Relaxed structures from a DFT study of amorphous Ir65Si35; melt-quenched

They can include metastable forms, forms that only their symmetry keeps from distorting, and reference structures, such as a clean host or a free molecule. Many lattices were held, and may come from another functional. Learned potentials proposed many of the starting structures, and made any amorphous part.

A cell of the glass (91 Ir and 49 Si atoms), relaxed in PBEsol with its volume free:
140
Lattice="12.5482 0 0 0 12.5482 0 0 0 12.5482" pbc="T T T"
Si 4.855 5.478 0.123
Ir 12.248 11.309 0.068
Si 11.901 4.391 0.206
Ir 2.51 10.527 0.212
Ir 7.491 3.601 0.337
Ir 11.051 7.016 0.314
Ir 8.498 0.366 0.541
Si 8.535 6.013 0.579
Ir 4.655 8.801 0.613
Si 11.748 1.136 0.703
Ir 8.754 8.756 0.683
Si 6.141 1.557 0.776
Ir 2.243 7.731 1.084
Ir 6.788 10.687 1.108
Ir 10.07 2.749 1.235
Ir 1.605 0.479 1.327
Ir 4.652 3.407 1.277
Ir 6.283 6.844 1.48
Si 0.804 9.613 1.604
Si 2.328 2.802 1.677
Si 4.501 10.95 1.713
Ir 4.201 0.724 1.915
Ir 11.055 9.485 1.94
Si 9.145 11.015 1.912
Si 2.028 5.662 2.194
Ir 11.176 4.952 2.303
Si 8.038 2.539 2.586
Ir 12.491 2.623 2.564
Ir 9.732 7.14 2.667
Ir 12.491 7.265 2.674
Ir 11.978 12.255 2.733
Si 5.467 5.012 2.795
Ir 7.935 4.96 2.764
Ir 6.784 0.452 2.875
Si 7.761 8.473 2.872
Ir 9.526 0.697 2.977
Ir 2.778 9.748 3.043
Ir 5.46 8.942 3.169
Ir 3.972 6.811 3.307
Si 1.778 11.887 3.411
Ir 3.179 4.079 3.53
Ir 7.458 10.607 3.721
Ir 6.056 2.95 3.841
Ir 0.602 4.965 3.904
Ir 2.113 1.657 3.959
Ir 10.027 3.255 4.048
Si 1.835 7.765 4.036
Ir 10.175 10.839 4.145
Ir 4.833 11.343 4.069
Si 4.376 1.286 4.151
Ir 0.237 9.936 4.201
Si 10.941 8.386 4.262
Si 9.576 5.657 4.441
Ir 6.838 6.933 4.51
Si 10.912 1.08 4.801
Si 7.341 4.592 5.142
Ir 8.761 8.616 5.147
Ir 0.423 0.056 5.29
Ir 0.102 2.766 5.295
Ir 4.954 4.992 5.292
Ir 8.426 12.509 5.259
Si 4.838 7.742 5.429
Si 2.426 10.048 5.372
Ir 2.621 6.096 5.551
Ir 0.065 7.221 5.644
Ir 5.894 0.737 5.764
Ir 7.989 2.473 5.928
Si 6.586 10.975 5.878
Ir 3.151 12.313 5.958
Ir 2.737 3.3 6.098
Ir 11.003 4.846 6.073
Si 5.082 2.844 6.404
Si 0.817 4.864 6.359
Ir 4.603 9.877 6.433
Ir 8.445 6.266 6.537
Ir 11.033 9.384 6.521
Ir 10.674 12.022 6.589
Ir 10.665 2.285 7.026
Ir 6.756 8.247 7.043
Ir 2.335 8.26 6.996
Ir 0.767 10.723 7.031
Si 10.59 7.06 7.086
Ir 8.488 10.491 7.128
Si 2.145 1.382 7.338
Si 9.102 4.029 7.376
Ir 6.459 4.476 7.472
Ir 4.513 6.542 7.503
Si 8.752 0.708 7.573
Si 0.241 8.53 8.029
Si 2.918 10.658 7.987
Ir 4.905 12.219 8.027
Ir 12.518 0.568 8.1
Ir 0.492 3.208 8.096
Ir 2.42 5.231 8.224
Ir 12.394 6.095 8.246
Ir 6.555 1.765 8.263
Si 6.184 10.246 8.353
Ir 9.084 8.258 8.47
Ir 4.143 3.132 8.57
Si 6.4 6.532 8.862
Si 10.681 9.978 8.853
Ir 4.018 8.727 9.142
Ir 8.44 5.323 9.221
Ir 7.451 12.003 9.191
Ir 10.186 12.208 9.29
Ir 9.113 2.382 9.373
Ir 2.014 1.576 9.702
Ir 0.215 10.956 9.672
Si 11.426 2.831 9.782
Si 6.911 3.61 9.783
Si 10.684 5.984 9.809
Ir 1.724 7.301 9.839
Si 4.562 1.127 9.903
Ir 6.711 8.597 9.91
Ir 3.179 11.41 10.141
Ir 4.155 5.926 10.177
Ir 11.713 8.199 10.198
Si 2.555 3.835 10.324
Ir 0.299 4.752 10.551
Si 1.743 9.518 10.669
Ir 8.942 9.974 10.685
Ir 12.084 0.804 10.772
Ir 6.868 1.431 11.021
Ir 9.046 7.281 10.998
Ir 5.024 3.576 11.136
Si 4.905 9.866 11.051
Ir 6.735 5.942 11.302
Si 3.422 7.625 11.523
Si 7.315 11.535 11.498
Si 1.609 12.495 11.545
Ir 9.852 4.617 11.62
Si 9.124 2.259 11.688
Si 10.112 11.955 11.652
Ir 3.425 1.621 12.021
Si 0.702 6.822 11.98
Si 10.877 9.439 12.026
Ir 5.004 12.054 12.07
Si 6.731 8.37 12.189
Ir 0.927 2.738 12.285
Ir 2.502 5.093 12.47

A cell of the glass (91 Ir and 49 Si atoms), relaxed in PBEsol with its volume free:
140
Lattice="12.5553 0 0 0 12.5553 0 0 0 12.5553" pbc="T T T"
Ir 0.45 8.135 0.158
Si 3.508 4.87 0.319
Ir 5.927 11.947 0.364
Ir 9.243 1.036 0.504
Ir 12.541 2.383 0.594
Ir 8.643 5.088 0.696
Si 1.359 10.315 0.742
Si 9.773 7.213 0.827
Si 10.11 11.332 0.785
Ir 11.402 5.258 0.902
Ir 3.69 10.594 0.887
Ir 2.807 7.077 1.03
Ir 6.882 7.388 0.962
Si 4.135 0.91 1.129
Ir 1.83 0.186 1.253
Si 10.199 3.199 1.393
Si 6.558 9.771 1.484
Ir 8.977 9.315 1.594
Ir 6.698 1.633 1.808
Si 0.713 6.369 1.75
Ir 11.638 0.184 1.868
Si 6.668 4.09 1.897
Ir 11.841 10.009 1.851
Ir 4.389 3.234 2.11
Ir 1.817 4.285 2.065
Ir 5 5.854 2.103
Ir 7.936 11.824 2.296
Ir 4.527 8.457 2.401
Ir 11.411 7.545 2.552
Si 0.968 2.087 2.801
Si 8.91 1.422 2.857
Ir 1.728 8.82 2.86
Ir 8.673 6.829 2.962
Si 2.75 10.945 3.021
Ir 5.222 11.02 3.132
Ir 8.628 3.691 3.176
Ir 11.199 2.407 3.384
Si 6.433 7.387 3.435
Ir 4.492 1.016 3.509
Ir 10.917 5.099 3.573
Si 3.293 5.414 3.665
Si 9.856 10.122 3.76
Ir 7.489 9.565 3.864
Si 12.297 11.717 3.893
Si 6.694 0.302 4.067
Ir 1.04 6.252 4.053
Ir 1.836 0.308 4.199
Ir 10.017 12.453 4.216
Ir 2.805 2.909 4.316
Ir 6.599 5.145 4.31
Ir 12.106 9.394 4.453
Si 5.292 3.061 4.623
Si 4.968 9.193 4.671
Si 8.913 5.516 4.879
Ir 3.201 7.686 4.932
Si 11.593 7.104 5.015
Si 3.91 11.896 5.121
Si 12.471 4.521 5.185
Ir 9.466 8.219 5.205
Ir 7.835 2.028 5.279
Ir 1.957 10.32 5.307
Ir 0.438 2.279 5.523
Ir 10.298 3.22 5.713
Ir 6.222 11.093 5.74
Ir 4.186 5.07 5.761
Si 10.985 0.955 6.05
Si 8.369 12.294 6.041
Ir 6.738 8.271 6.068
Ir 5.394 1.112 6.279
Ir 10.34 10.641 6.334
Ir 0.93 7.871 6.384
Si 2.242 3.643 6.464
Si 6.338 5.983 6.548
Ir 2.667 1.238 6.615
Ir 10.503 5.783 6.592
Ir 0.399 12.302 6.698
Ir 8.124 4.393 6.829
Si 3.027 9.091 7.04
Si 12.481 9.944 7.134
Si 8.651 9.114 7.244
Si 6.359 3.03 7.315
Ir 4.476 7.206 7.382
Ir 3.916 11.437 7.372
Ir 12.465 4.118 7.568
Ir 2.311 5.666 7.582
Ir 10.878 8.182 7.626
Si 5.855 9.755 7.757
Si 9.541 2.563 7.907
Ir 4.116 3.363 7.925
Ir 8.315 6.835 7.933
Ir 7.676 1.161 7.954
Si 0.705 1.794 8.01
Si 0.048 6.455 8.144
Ir 7.884 11.076 8.121
Ir 10.437 0.129 8.213
Si 4.352 0.856 8.624
Ir 1.671 10.699 8.581
Ir 6.029 5.05 8.821
Ir 9.749 4.735 9.02
Ir 2.014 7.954 8.975
Ir 4.113 9.591 9.348
Ir 11.331 2.478 9.386
Si 1.752 4.227 9.429
Si 3.889 6.497 9.535
Ir 6.134 7.68 9.516
Ir 11.374 10.312 9.472
Ir 0.215 0.114 9.645
Ir 2.404 1.968 9.676
Ir 5.944 2.458 9.687
Si 9.828 8.24 9.7
Si 6.989 9.935 10.031
Si 7.976 6.187 10.131
Ir 12.171 7.678 10.144
Si 9.33 11.472 10.06
Ir 12.139 4.923 10.196
Ir 6.734 12.432 10.203
Ir 9.065 1.368 10.272
Ir 3.972 4.275 10.489
Si 0.859 9.645 10.586
Ir 7.797 3.943 10.776
Si 4.647 11.196 10.911
Ir 4.364 0.922 11.158
Ir 1.931 6.245 11.152
Ir 10.116 6.352 11.245
Ir 2.283 11.521 11.227
Ir 8.126 8.307 11.332
Si 11.152 1.074 11.47
Si 1.173 1.049 11.581
Ir 10.273 3.501 11.608
Ir 2.839 8.796 11.651
Ir 4.725 6.691 11.756
Si 7.209 1.437 11.923
Ir 10.58 9.119 11.914
Ir 5.547 9.187 11.897
Ir 8.205 10.913 12.048
Ir 12.079 11.37 11.972
Si 0.776 4.44 12.219
Si 6.482 5.28 12.235
Ir 5.587 3.087 12.292
Ir 2.703 2.663 12.399
